Relaxed point defects in BaZnO2 (P3121)

Each is one defect in a periodic cell, named by the atoms that it adds and removes. Nearby atoms may have rearranged, and its site needn't be the most stable one. Unless it was free, the lattice is the bulk crystal's, which may come from another functional.

O in place of one Ba atom (Ba17O37Zn18, charge -4), loosely relaxed in r2SCAN:
72
Lattice="8.8191 5.0917 0 0 10.1835 0 0 0 13.4605" pbc="T T T"
Zn 7.629 13.098 0.116
O 3.788 9.74 0.665
O 0.568 4.319 0.82
O 6.772 4.481 0.875
O 1.415 1.426 1.243
Ba 2.198 6.444 1.242
Ba 7.658 7.04 1.159
Ba 4.775 12.206 1.186
O 4.852 6.9 1.35
O 7.368 11.684 1.52
Zn 2.374 10.182 2.103
Zn 5.39 5.252 2.245
Zn 8.307 10.219 2.334
O 3.861 4.21 2.407
O 1.829 8.507 2.842
O 7.414 8.722 3.218
O 3.633 11.2 3.251
Ba 7.999 13.647 3.323
Ba 4.721 8.724 3.378
Ba 1.846 3.1 3.467
O 0.89 5.711 3.608
O 6.711 5.751 3.605
Zn 1.75 7.288 4.459
Zn 7.44 7.219 4.623
Zn 4.61 11.853 4.772
O 6.254 12.868 5.041
O 3.447 7.275 5.335
O 0.313 2.377 5.506
Ba 4.953 5.108 5.646
O 5.257 10.194 5.602
Ba 7.903 10.182 5.608
O 0.311 7.791 5.712
O 3.443 2.926 5.865
O 6.269 7.532 6.189
Zn 4.611 8.538 6.434
Zn 7.442 13.144 6.599
Zn 1.753 2.896 6.75
O 6.741 4.431 7.629
O 0.883 4.463 7.61
Ba 1.848 7.08 7.742
Ba 4.715 11.654 7.82
Ba 8.008 6.718 7.899
O 3.636 9.171 7.963
O 7.407 11.638 7.999
O 1.842 1.678 8.373
O 3.9 5.971 8.702
Zn 8.304 10.145 8.883
Zn 5.411 4.931 8.988
Zn 2.378 10.181 9.115
O 7.37 8.676 9.699
O 4.846 3.284 9.863
Ba 2.202 3.74 9.978
Ba 4.776 8.145 10.024
O 1.415 8.75 9.967
Ba 7.653 13.316 10.06
O 6.767 5.694 10.36
O 0.576 5.86 10.39
O 3.799 10.611 10.55
Zn 7.625 7.264 11.112
Zn 1.639 7.208 11.28
Zn 4.599 12.161 11.312
O 0.545 2.311 11.859
O 3.372 7.101 12.116
O 6.322 12.373 12.207
Ba 5.1 5.091 12.349
Ba 1.862 10.186 12.335
Ba 7.784 10.178 12.339
O 3.367 3.061 12.547
O 6.325 7.996 12.474
O 0.543 7.865 12.812
Zn 1.637 2.974 13.395
Zn 4.598 8.198 13.354

O in place of one Ba atom (Ba17O37Zn18, charge -3, atomic moments summing to 0.9 μB), loosely relaxed in r2SCAN:
72
Lattice="8.8191 5.0917 0 0 10.1835 0 0 0 13.4605" pbc="T T T"
Zn 7.639 13.127 0.1
O 3.776 9.695 0.716
O 0.597 4.347 0.811
O 6.794 4.483 0.886
Ba 7.68 7.017 1.107
Ba 2.166 6.477 1.218
Ba 4.782 12.169 1.197
O 1.436 1.428 1.294
O 4.844 6.859 1.338
O 7.378 11.692 1.492
Zn 2.365 10.172 2.154
Zn 5.411 5.229 2.253
Zn 8.305 10.22 2.312
O 3.905 4.15 2.444
O 1.78 8.503 2.862
O 7.42 8.707 3.157
O 3.651 11.144 3.316
Ba 7.977 13.606 3.348
Ba 4.747 8.674 3.372
Ba 1.854 3.116 3.461
O 0.884 5.707 3.602
O 6.717 5.712 3.641
Zn 7.489 7.221 4.529
Zn 1.744 7.28 4.463
Zn 4.566 11.838 4.809
O 6.236 12.732 5.125
O 3.446 7.29 5.321
O 0.296 2.407 5.499
O 5.198 10.187 5.642
Ba 7.897 10.158 5.615
Ba 4.907 5.119 5.67
O 0.317 7.73 5.75
O 3.416 2.906 5.866
O 6.282 7.704 6.023
Zn 4.591 8.488 6.469
Zn 7.473 13.106 6.655
Zn 1.726 2.88 6.768
O 6.745 4.384 7.646
O 0.935 4.486 7.624
Ba 7.891 6.729 7.847
Ba 1.91 7.045 7.754
O 3.636 9.274 7.894
Ba 4.719 11.73 7.876
O 7.379 11.617 8.055
O 4.327 6.322 8.22
O 1.709 1.638 8.35
Zn 8.329 10.148 8.893
Zn 5.366 4.983 8.998
Zn 2.342 10.179 9.074
O 7.443 8.646 9.719
O 4.667 3.427 9.879
Ba 4.816 8.244 10.011
O 1.457 8.719 9.953
Ba 1.996 3.526 10.114
Ba 7.689 13.375 10.062
O 6.716 5.683 10.392
O 0.642 5.82 10.389
O 3.767 10.701 10.489
Zn 7.602 7.23 11.139
Zn 1.661 7.19 11.279
Zn 4.596 12.217 11.302
O 0.498 2.213 11.967
O 3.415 7.122 12.07
O 6.325 12.408 12.165
Ba 7.802 10.212 12.346
Ba 5.075 5.067 12.386
Ba 1.899 10.159 12.363
O 6.332 8.05 12.471
O 3.358 3.024 12.582
O 0.55 7.864 12.789
Zn 4.622 8.188 13.363
Zn 1.646 2.961 13.455
